Relaxed surfaces of SiO2 (P43212)

Miller indices refer to the conventional cell with roughly a = 7.4 Å, c = 8.6 Å. A slab's termination, or an adsorbate's site, needn't be the most stable one. Unless it was free, the lattice is the bulk crystal's, which may come from another functional.

A (102) slab (72 O and 36 Si atoms), relaxed in r2SCAN with the first 42 atoms held:
108
Lattice="7.5278 0 0 0 17.3596 0 0 0 26.8414" pbc="T T F"
Si 6.629 4.335 10.898
O 1.549 14.878 11.284
O 6.504 0.636 11.548
O 2.74 1.402 11.546
O 0.435 4.416 11.797
O 5.313 4.52 11.81
Si 0.899 10.731 12.209
Si 2.865 15.063 12.196
O 4.704 8.569 12.486
O 2.868 4.819 12.626
O 0.877 9.176 12.616
O 7.093 11.466 12.733
O 2.215 11.425 12.829
O 2.824 16.495 12.919
Si 2.447 0.7 12.967
Si 1.317 5.048 12.98
Si 6.888 0.48 13.102
Si 4.404 4.82 13.102
O 1.023 6.629 13.091
O 0.896 0.891 13.343
O 2.887 13.928 13.333
O 4.66 11.978 13.499
O 6.651 16.301 13.508
Si 0.64 8.05 13.739
Si 3.124 12.389 13.739
O 4.787 6.241 13.751
Si 5.081 7.821 13.861
Si 6.211 12.169 13.875
O 6.588 13.733 13.922
O 5.978 1.445 14.013
O 3.329 1.403 14.109
O 4.641 3.693 14.225
O 6.631 8.05 14.216
O 0.94 4.3 14.355
Si 4.662 2.139 14.632
Si 6.629 15.166 14.646
O 1.549 8.349 15.032
O 4.198 8.453 15.044
O 6.504 11.467 15.295
O 2.74 12.233 15.293
O 5.313 15.351 15.557
Si 2.865 8.534 15.943
O 1.029 17.137 6.935
O 6.461 7.351 7.893
O 0.429 10.887 8.024
Si 2.836 4.034 8.26
Si 0.809 17.101 8.517
O 7.122 0.717 8.973
O 2.891 11.272 9.037
O 5.051 12.893 9.105
O 0.428 15.627 9.067
O 2.95 5.447 9.243
Si 1.283 11.512 9.217
O 2.175 0.272 9.257
Si 6.938 7.024 9.344
O 2.789 2.891 9.402
O 1.05 13.104 9.414
O 1.051 7.329 9.616
O 4.647 1.089 9.739
Si 2.533 6.889 9.688
O 6.733 5.463 9.76
Si 4.249 11.609 9.808
Si 3.084 1.378 9.973
Si 6.197 1.324 10.122
Si 0.508 14.433 10.136
O 6.522 2.908 10.189
O 3.596 7.885 10.235
O 4.917 10.171 10.235
O 6.243 7.902 10.534
O 0.908 10.77 10.617
Si 5.029 13.756 10.555
O 6.572 14.166 10.809
Si 4.903 8.703 10.878
O 4.176 12.483 11.197
O 4.151 15.001 11.152
O 0.412 0.386 15.644
O 0.387 15.228 15.689
Si 1.14 4.166 15.964
O 2.808 16.063 16.033
O 4.672 2.099 16.224
O 2.479 4.967 16.307
Si 1.266 16.472 16.286
O 1.153 2.698 16.606
O 7.36 4.985 16.607
O 2.759 9.961 16.652
Si 2.433 11.545 16.72
Si 4.272 15.796 16.705
Si 6.848 11.492 16.868
Si 0.485 1.261 17.033
O 2.969 7.407 17.081
O 0.883 11.78 17.102
O 4.815 5.54 17.225
Si 6.297 5.981 17.154
O 6.552 9.978 17.439
O 4.814 17.125 17.427
Si 3.174 5.846 17.497
Si 5.047 1.357 17.624
O 6.714 7.422 17.598
O 5.938 12.598 17.584
O 1.287 17.336 17.737
O 6.655 1.597 17.804
O 4.192 14.602 17.774
O 3.358 12.152 17.868
Si 4.573 13.127 18.325
Si 6.6 8.836 18.581
O 4.193 1.982 18.817
O 2.697 5.518 18.949
O 4.793 13.091 19.906

A (001) slab (48 O and 24 Si atoms), relaxed in r2SCAN with the first 36 atoms held:
72
Lattice="7.5278 0 0 0 7.5278 0 0 0 31.5088" pbc="T T F"
O 2.824 0.435 11.181
O 6.504 5.978 11.623
O 2.887 2.868 12.1
Si 2.865 1.317 12.522
Si 3.124 4.404 12.514
Si 6.211 4.662 12.506
O 4.66 4.641 12.927
O 4.198 0.94 13.342
O 1.549 1.023 13.404
O 7.093 4.704 13.846
O 2.215 4.787 13.784
O 6.631 0.877 14.261
Si 0.64 0.64 14.674
Si 5.081 0.899 14.682
Si 0.899 5.081 14.666
O 0.877 6.631 15.088
O 4.704 7.093 15.502
O 4.787 2.215 15.565
O 1.023 1.549 15.944
O 0.94 4.198 16.007
O 4.641 4.66 16.421
Si 1.317 2.865 16.827
Si 4.404 3.124 16.835
Si 4.662 6.211 16.843
O 2.868 2.887 17.248
O 5.978 6.504 17.725
O 3.329 6.588 17.663
O 5.313 2.74 18.105
O 0.435 2.824 18.167
O 0.896 6.651 18.582
Si 6.629 2.447 18.987
Si 2.447 6.629 19.003
Si 6.888 6.888 18.995
O 6.651 0.896 19.409
O 2.74 5.313 19.886
O 6.588 3.329 20.328
O 0.749 4.097 7.211
O 4.724 0.326 7.269
O 4.608 4.943 7.475
Si 4.65 6.58 8.112
Si 4.422 3.653 8.324
Si 1.377 3.348 8.355
O 2.969 3.071 8.593
O 3.292 6.416 9.055
O 5.523 3.008 9.234
O 5.905 6.287 9.151
O 0.619 2.694 9.608
O 0.86 6.708 9.967
Si 6.677 2.467 10.279
Si 6.821 6.866 10.307
Si 2.42 6.63 10.359
O 6.491 0.913 10.6
O 2.664 5.304 11.27
O 6.56 3.336 11.626
O 2.797 0.428 19.883
O 6.428 5.987 20.239
O 2.727 2.851 20.909
Si 2.913 1.297 21.23
Si 3.057 4.426 21.201
Si 6.184 4.662 21.15
O 4.623 4.583 21.542
O 4.383 1.069 21.9
O 1.759 0.756 22.275
O 2.141 5.005 22.358
O 7.056 4.875 22.454
O 6.733 0.693 22.916
Si 0.658 0.111 23.185
Si 5.141 0.416 23.154
Si 0.886 4.712 23.397
O 0.844 6.349 24.034
O 0.96 3.438 24.24
O 4.513 7.195 24.298

A (101) slab (72 O and 36 Si atoms), relaxed in r2SCAN with the first 46 atoms held:
108
Lattice="7.5278 0 0 0 11.4609 0 0 0 30.1714" pbc="T T F"
O 2.824 8.865 11.322
O 5.978 11.405 11.6
O 3.329 11.397 11.705
O 6.651 8.874 11.942
Si 4.662 0.802 11.959
Si 0.899 3.185 12.536
O 2.887 6.574 12.553
O 7.093 4.051 12.791
O 2.215 4.044 12.895
O 6.588 6.583 13.173
O 4.66 4.786 13.347
O 0.877 1.849 13.429
Si 3.124 5.253 13.44
Si 6.629 8.174 13.388
O 4.704 1.233 13.505
Si 6.211 5.089 13.64
O 0.435 8.544 14.211
O 5.313 8.646 14.189
O 1.023 11.058 14.71
Si 0.64 1.152 14.859
O 2.868 9.196 14.863
Si 5.081 0.976 15.048
O 2.74 5.614 14.96
Si 1.317 9.528 15.123
O 6.504 4.89 15.212
O 6.631 1.308 15.309
Si 4.404 9.352 15.313
O 4.787 10.907 15.461
O 1.549 1.858 15.982
O 4.198 1.96 15.96
Si 2.447 5.415 16.532
Si 6.888 5.251 16.732
O 4.641 8.655 16.743
O 0.94 9.271 16.667
Si 2.865 2.33 16.783
O 0.896 5.718 16.825
O 2.824 3.921 16.998
O 5.978 6.46 17.277
O 3.329 6.453 17.381
O 6.651 3.93 17.619
Si 4.662 7.319 17.635
O 2.887 1.63 18.229
Si 0.899 9.702 18.213
O 7.093 10.568 18.467
O 2.215 10.56 18.571
O 6.588 1.639 18.85
O 2.252 9.345 6.979
O 3.199 0.49 7.094
O 7.11 9.1 7.116
Si 1.019 8.48 7.316
O 6.579 0.144 7.599
Si 3.183 10.573 7.747
O 4.534 5.827 7.817
O 1.085 7.006 7.815
O 4.634 9.765 7.834
Si 6.159 10.061 8.038
Si 6.698 1.572 8.211
O 0.605 2.109 8.49
O 5.436 2.374 8.596
O 0.906 4.632 8.982
Si 0.614 6.2 9.203
O 2.973 3.012 9.266
Si 5.05 5.964 9.254
O 2.549 10.461 9.272
Si 1.406 3.191 9.462
O 6.616 6.505 9.475
O 6.668 9.886 9.547
Si 4.494 3.081 9.775
O 5.055 4.517 10.123
O 4.237 6.96 10.29
O 1.549 6.8 10.353
Si 2.434 10.349 10.868
O 0.945 2.804 10.959
O 4.667 2.123 11.055
Si 2.912 7.274 11.101
Si 6.93 10.207 11.114
O 0.912 10.701 11.284
O 4.676 11.264 18.888
Si 3.166 0.297 19.058
Si 6.676 3.23 19.07
O 0.903 8.381 19.117
O 4.709 7.7 19.212
Si 6.198 0.155 19.304
O 5.313 3.704 19.818
O 0.473 3.544 19.881
O 1.291 5.987 20.049
Si 0.73 7.423 20.396
O 2.904 0.618 20.625
O 2.852 3.998 20.696
Si 5.17 7.313 20.709
O 6.313 0.043 20.9
Si 1.286 4.54 20.917
O 6.736 7.491 20.906
Si 4.378 4.304 20.968
O 4.669 5.872 21.189
O 1.672 8.13 21.575
O 4.369 8.395 21.681
Si 2.935 8.931 21.96
Si 2.395 0.443 22.133
O 0.87 0.739 22.337
O 4.848 3.497 22.356
O 0.77 4.677 22.354
Si 6.947 11.392 22.425
O 2.815 10.36 22.572
Si 4.783 2.024 22.856
O 3.346 1.404 23.055
O 6.963 10.014 23.077
O 6.016 1.159 23.192

A (101) slab (48 O and 24 Si atoms), relaxed in r2SCAN+rVV10 with the first 24 atoms held:
72
Lattice="7.5179 0 0 0 11.2275 0 0 0 24.42" pbc="T T F"
O 1.639 6.446 10.301
O 0.978 2.23 10.907
Si 2.401 9.959 10.942
Si 6.839 9.745 11.007
O 4.656 1.924 11.061
Si 2.888 6.918 11.202
O 0.838 10.249 11.168
O 2.781 8.494 11.492
O 5.879 10.889 11.6
O 6.621 8.371 11.812
O 3.24 11.045 11.776
Si 4.63 0.606 11.976
Si 0.871 2.682 12.444
O 6.999 3.471 12.644
O 2.862 6.144 12.608
O 2.12 3.626 12.82
O 6.54 6.022 12.927
Si 6.647 7.597 13.218
O 4.597 4.267 13.252
O 0.897 1.363 13.359
Si 3.08 4.77 13.413
O 4.737 1.058 13.513
Si 6.16 4.556 13.478
O 5.398 8.069 14.119
O 2.989 0.321 7.145
O 6.973 8.525 7.06
O 2.085 8.95 7.105
Si 0.912 7.98 7.32
O 6.549 11.091 7.382
O 4.532 9.359 7.652
O 1.042 6.498 7.787
Si 3.089 10.164 7.781
O 4.519 5.892 7.862
Si 6.056 9.585 7.897
Si 6.686 1.236 8.112
O 0.605 1.76 8.398
O 5.427 1.997 8.589
O 0.815 4.225 9.125
O 2.968 2.705 9.209
Si 0.614 5.815 9.252
Si 5.047 5.786 9.299
Si 1.398 2.771 9.44
O 6.535 9.528 9.431
O 2.706 10.032 9.373
O 6.64 6.23 9.561
Si 4.49 2.789 9.719
O 5.049 4.238 9.962
O 4.28 6.65 10.472
O 0.521 7.865 13.948
O 1.29 10.277 14.458
Si 0.731 0.499 14.701
O 2.881 8.285 14.859
Si 5.156 0.517 14.98
O 6.465 4.483 15.047
O 2.776 4.988 14.989
Si 1.288 8.729 15.121
O 6.727 0.583 15.211
Si 4.373 8.7 15.168
O 4.574 10.29 15.295
O 1.668 1.29 15.831
O 4.364 1.528 16.022
Si 2.927 2.051 16.308
Si 2.297 4.931 16.523
Si 6.848 4.351 16.639
O 4.801 8.017 16.633
O 0.76 8.623 16.558
O 0.773 5.156 16.768
O 2.79 3.425 17.038
Si 4.671 6.535 17.1
O 6.748 2.967 17.275
O 5.844 5.565 17.315
O 3.214 5.99 17.36

A (102) slab (72 O and 36 Si atoms), relaxed in r2SCAN+rVV10 with the first 42 atoms held:
108
Lattice="7.5179 0 0 0 17.1934 0 0 0 26.7437" pbc="T T F"
Si 6.647 3.911 10.789
O 1.639 14.389 11.303
O 6.513 0.321 11.487
O 2.754 0.939 11.61
O 0.519 3.928 11.603
O 5.398 4.065 11.794
Si 0.871 10.133 12.107
Si 2.888 14.543 12.308
O 2.921 4.342 12.516
O 0.897 8.589 12.544
O 4.737 8.249 12.591
O 6.999 10.814 12.552
Si 1.358 4.496 12.849
O 2.12 10.904 12.77
Si 6.839 0.086 13.042
Si 4.438 4.385 13.042
Si 2.401 0.31 13.05
O 1.005 6.051 13.077
O 2.781 15.938 13.095
O 0.838 0.51 13.358
O 4.597 11.369 13.386
O 2.862 13.354 13.386
O 6.621 15.719 13.357
O 6.54 13.134 13.649
O 4.764 5.828 13.667
Si 0.679 7.495 13.701
Si 6.16 11.57 13.694
Si 3.08 11.793 13.701
Si 5.117 7.383 13.895
O 5.879 0.976 13.974
O 3.24 1.065 14.192
O 4.656 3.291 14.199
O 0.978 3.63 14.152
O 6.68 7.538 14.228
Si 6.647 14.53 14.436
Si 4.63 1.747 14.637
O 1.639 7.814 14.949
O 4.278 7.951 15.141
O 6.513 10.94 15.133
O 2.754 11.558 15.257
O 5.398 14.684 15.441
Si 2.888 7.968 15.954
O 1.081 16.544 6.935
O 6.557 7.156 7.994
O 0.463 10.431 7.963
Si 2.702 3.67 8.39
Si 0.795 16.536 8.505
O 7.033 0.265 8.891
O 2.943 10.829 8.979
O 0.47 15.061 9.083
Si 1.325 10.99 9.184
O 5.106 12.485 9.158
O 3.001 5.077 9.347
O 2.099 17.137 9.291
Si 6.962 6.693 9.431
O 2.768 2.535 9.54
O 1.059 12.55 9.526
O 4.594 0.686 9.728
O 6.694 5.11 9.718
Si 2.567 6.505 9.819
O 1.079 6.923 9.778
Si 4.258 11.204 9.808
Si 6.155 0.936 10.04
Si 3.048 0.992 10.03
O 6.48 2.524 10.013
Si 0.555 13.915 10.201
O 4.944 9.79 10.291
O 3.619 7.513 10.362
O 0.983 10.12 10.518
Si 5.047 13.334 10.624
O 6.257 7.504 10.665
O 6.602 13.704 10.879
Si 4.93 8.342 10.978
O 4.081 12.094 11.178
O 4.222 14.573 11.317
O 0.463 14.5 15.426
O 0.322 16.979 15.566
Si 1.171 3.537 15.766
O 2.843 15.369 15.864
O 2.498 4.375 16.079
Si 1.288 15.738 16.12
O 4.742 1.759 16.226
O 7.378 4.367 16.382
O 1.185 2.089 16.452
Si 4.314 15.158 16.543
O 2.721 9.355 16.731
Si 2.396 10.944 16.704
Si 6.807 10.887 16.714
Si 0.499 0.676 16.936
Si 6.326 5.375 16.924
O 4.838 4.957 16.966
O 2.935 6.769 17.026
O 0.835 11.193 17.016
O 6.527 9.344 17.203
O 4.818 16.523 17.218
Si 3.203 5.187 17.312
O 6.76 6.802 17.397
O 5.858 11.936 17.452
Si 5.084 0.889 17.56
O 1.347 16.588 17.586
O 4.229 14.012 17.661
O 6.702 1.05 17.764
O 3.274 11.615 17.853
Si 4.554 12.537 18.238
Si 6.461 8.21 18.353
O 2.798 4.723 18.75
O 4.222 1.448 18.781
O 4.84 12.529 19.809

A (102) slab (72 O and 36 Si atoms), relaxed in r2SCAN+rVV10 with the first 42 atoms held:
108
Lattice="7.5179 0 0 0 17.1934 0 0 0 26.7437" pbc="T T F"
Si 6.647 3.911 10.789
O 1.639 14.389 11.303
O 6.513 0.321 11.487
O 2.754 0.939 11.61
O 0.519 3.928 11.603
O 5.398 4.065 11.794
Si 0.871 10.133 12.107
Si 2.888 14.543 12.308
O 2.921 4.342 12.516
O 0.897 8.589 12.544
O 4.737 8.249 12.591
O 6.999 10.814 12.552
Si 1.358 4.496 12.849
O 2.12 10.904 12.77
Si 6.839 0.086 13.042
Si 4.438 4.385 13.042
Si 2.401 0.31 13.05
O 1.005 6.051 13.077
O 2.781 15.938 13.095
O 0.838 0.51 13.358
O 4.597 11.369 13.386
O 2.862 13.354 13.386
O 6.621 15.719 13.357
O 6.54 13.134 13.649
O 4.764 5.828 13.667
Si 0.679 7.495 13.701
Si 6.16 11.57 13.694
Si 3.08 11.793 13.701
Si 5.117 7.383 13.895
O 5.879 0.976 13.974
O 3.24 1.065 14.192
O 4.656 3.291 14.199
O 0.978 3.63 14.152
O 6.68 7.538 14.228
Si 6.647 14.53 14.436
Si 4.63 1.747 14.637
O 1.639 7.814 14.949
O 4.278 7.951 15.141
O 6.513 10.94 15.133
O 2.754 11.558 15.257
O 5.398 14.684 15.441
Si 2.888 7.968 15.954
O 1.073 16.553 6.929
O 0.486 10.442 7.948
O 6.455 7.129 7.978
Si 2.743 3.693 8.41
Si 0.793 16.544 8.501
O 7.026 0.263 8.889
O 2.946 10.835 8.985
O 0.481 15.067 9.08
Si 1.328 10.996 9.184
O 5.109 12.489 9.159
O 2.093 17.158 9.284
O 2.973 5.103 9.378
Si 6.919 6.686 9.403
O 1.054 12.552 9.53
O 2.774 2.552 9.554
O 4.591 0.69 9.728
O 6.699 5.101 9.711
O 1.041 6.957 9.707
Si 2.526 6.54 9.811
Si 4.262 11.21 9.811
Si 6.152 0.936 10.04
Si 3.046 1.002 10.031
O 6.48 2.523 10.014
Si 0.556 13.921 10.199
O 4.945 9.795 10.294
O 3.568 7.55 10.373
O 0.979 10.122 10.517
O 6.218 7.486 10.645
Si 5.049 13.342 10.624
O 6.602 13.718 10.876
Si 4.908 8.345 10.976
O 4.085 12.1 11.18
O 4.222 14.578 11.317
O 0.463 14.494 15.427
O 0.326 16.973 15.564
Si 1.149 3.534 15.768
O 2.843 15.355 15.868
O 2.459 4.393 16.098
Si 1.29 15.731 16.12
O 4.738 1.757 16.227
O 1.186 2.084 16.449
O 7.327 4.33 16.371
Si 4.315 15.152 16.545
O 2.721 9.356 16.729
Si 2.393 10.944 16.703
Si 6.805 10.877 16.713
Si 0.503 0.67 16.932
Si 6.285 5.339 16.932
O 4.8 4.923 17.037
O 2.94 6.778 17.032
O 0.832 11.189 17.015
O 6.533 9.327 17.19
O 4.813 16.521 17.213
Si 3.16 5.193 17.341
O 6.732 6.777 17.365
O 5.852 11.915 17.46
Si 5.087 0.884 17.559
O 1.35 16.584 17.584
O 4.24 14.006 17.664
O 6.705 1.044 17.759
O 3.267 11.616 17.855
Si 4.552 12.529 18.242
Si 6.501 8.186 18.334
O 4.245 1.437 18.795
O 2.696 4.75 18.766
O 4.832 12.52 19.814

A (001) slab (48 O and 24 Si atoms), relaxed in r2SCAN+rVV10 with the first 34 atoms held:
72
Lattice="7.5179 0 0 0 7.5179 0 0 0 31.273" pbc="T T F"
O 2.12 4.764 11.671
O 6.68 0.897 12.028
Si 5.117 0.871 12.394
Si 0.679 0.679 12.509
Si 0.871 5.117 12.624
O 0.897 6.68 12.991
O 4.737 6.999 13.114
O 4.764 2.12 13.348
O 1.005 1.639 13.756
O 0.978 4.278 13.989
O 4.656 4.597 14.113
Si 4.63 6.16 14.479
Si 4.438 3.08 14.594
Si 1.358 2.888 14.709
O 2.921 2.862 15.076
O 3.24 6.54 15.199
O 5.879 6.513 15.433
O 5.398 2.754 15.84
O 0.519 2.781 16.074
O 0.838 6.621 16.197
Si 2.401 6.647 16.564
Si 6.839 6.839 16.679
Si 6.647 2.401 16.794
O 6.621 0.838 17.16
O 2.781 0.519 17.284
O 2.754 5.398 17.517
O 6.513 5.879 17.925
O 6.54 3.24 18.159
O 2.862 2.921 18.282
Si 2.888 1.358 18.649
Si 3.08 4.438 18.764
Si 6.16 4.63 18.879
O 4.597 4.656 19.245
O 1.639 1.005 19.602
O 4.029 6.518 7.293
O 0.474 3.052 7.526
O 1.107 6.672 7.545
Si 2.764 6.674 8.138
Si 7.384 6.873 8.461
Si 7.144 2.404 8.588
O 6.819 0.812 8.76
O 2.619 0.585 8.974
O 2.482 5.512 9.282
O 6.755 5.779 9.395
O 6.411 3.159 9.8
O 2.939 2.971 9.979
Si 2.893 1.396 10.306
Si 3.058 4.526 10.378
Si 6.182 4.643 10.444
O 4.623 4.852 10.718
O 4.273 0.962 11.032
O 1.628 1.091 11.285
O 7.015 4.766 11.817
O 4.262 1.007 19.456
O 2.131 4.85 19.988
O 7.004 4.721 20.241
O 6.654 1.093 20.555
Si 5.095 0.884 20.828
Si 0.701 0.767 20.895
Si 0.866 5.155 20.967
O 0.82 6.73 21.294
O 4.866 6.918 21.473
O 4.521 2.02 21.878
O 1.277 1.753 21.991
O 1.14 4.344 22.299
O 4.458 4.571 22.513
Si 4.133 6.163 22.685
Si 3.893 3.114 22.812
Si 0.994 2.915 23.135
O 2.652 2.913 23.727
O 3.285 6.811 23.747
O 7.248 2.759 23.98

A (101) slab (72 O and 36 Si atoms), relaxed in r2SCAN+rVV10 with the first 46 atoms held:
108
Lattice="7.5179 0 0 0 11.2275 0 0 0 30.0037" pbc="T T F"
O 2.781 8.494 11.492
O 5.879 10.889 11.6
O 6.621 8.371 11.812
O 3.24 11.045 11.776
Si 4.63 0.606 11.976
Si 0.871 2.682 12.444
O 6.999 3.471 12.644
O 2.862 6.144 12.608
O 2.12 3.626 12.82
O 6.54 6.022 12.927
Si 6.647 7.597 13.218
O 4.597 4.267 13.252
O 0.897 1.363 13.359
Si 3.08 4.77 13.413
O 4.737 1.058 13.513
Si 6.16 4.556 13.478
O 0.519 7.878 13.982
O 5.398 8.069 14.119
O 2.921 8.565 14.711
O 1.005 10.364 14.687
Si 0.679 0.705 14.809
Si 5.117 0.662 15.028
O 6.513 4.428 15.044
O 2.754 5.053 14.96
Si 1.358 8.819 14.976
Si 4.438 8.777 15.195
O 6.68 0.916 15.293
O 4.764 10.345 15.317
O 1.639 1.412 15.885
O 4.278 1.604 16.021
Si 2.401 4.925 16.526
O 0.978 8.423 16.49
Si 6.839 4.711 16.591
O 4.656 8.118 16.645
Si 2.888 1.884 16.786
O 0.838 5.215 16.752
O 2.781 3.46 17.076
O 5.879 5.855 17.183
O 6.621 3.337 17.396
O 3.24 6.011 17.36
Si 4.63 6.8 17.56
Si 0.871 8.875 18.027
O 2.862 1.11 18.191
O 6.999 9.664 18.227
O 2.12 9.82 18.404
O 6.54 0.988 18.511
O 2.187 9.063 7.007
O 7.06 8.642 7.082
O 3.315 0.358 7.331
Si 1.01 8.121 7.35
O 6.501 11.152 7.479
O 4.464 5.638 7.863
O 1.148 6.664 7.884
O 4.596 9.278 7.903
Si 3.187 10.162 7.87
Si 6.125 9.622 8.001
Si 6.688 1.33 8.135
O 0.636 1.817 8.363
O 5.48 2.179 8.581
O 0.818 4.298 9.069
O 2.986 2.799 9.215
Si 5.025 5.736 9.288
Si 0.602 5.882 9.263
Si 1.411 2.85 9.414
O 2.52 9.974 9.369
O 6.6 6.27 9.468
O 6.73 9.542 9.484
Si 4.501 2.848 9.748
O 5.057 4.278 10.126
O 1.535 6.454 10.427
O 4.23 6.694 10.373
O 0.978 2.298 10.869
O 4.665 1.887 11.023
Si 2.38 9.949 10.969
Si 6.889 9.761 11.083
Si 2.891 6.918 11.195
O 0.852 10.291 11.351
O 4.611 10.418 18.652
Si 6.649 2.564 18.809
Si 3.13 10.948 18.921
O 0.906 7.594 18.981
Si 6.139 10.759 19.035
O 4.737 7.184 19.134
O 0.471 2.787 19.631
O 5.294 3.028 19.576
O 1.298 5.203 19.878
Si 0.742 6.633 20.255
O 2.842 3.211 20.536
O 2.971 11.167 20.519
Si 5.17 6.632 20.59
O 6.279 10.734 20.635
Si 4.361 3.599 20.741
Si 1.266 3.745 20.716
O 6.745 6.682 20.789
O 4.577 5.183 20.934
O 1.721 7.302 21.423
O 4.395 7.664 21.641
Si 2.929 8.152 21.869
Si 2.366 11.087 22.003
O 0.837 0.203 22.101
O 4.907 2.818 22.119
O 0.705 3.843 22.141
Si 6.946 10.547 22.134
O 2.742 9.556 22.525
Si 4.769 1.361 22.653
O 7.074 9.123 22.672
O 3.301 0.84 22.921
O 5.946 0.418 22.996
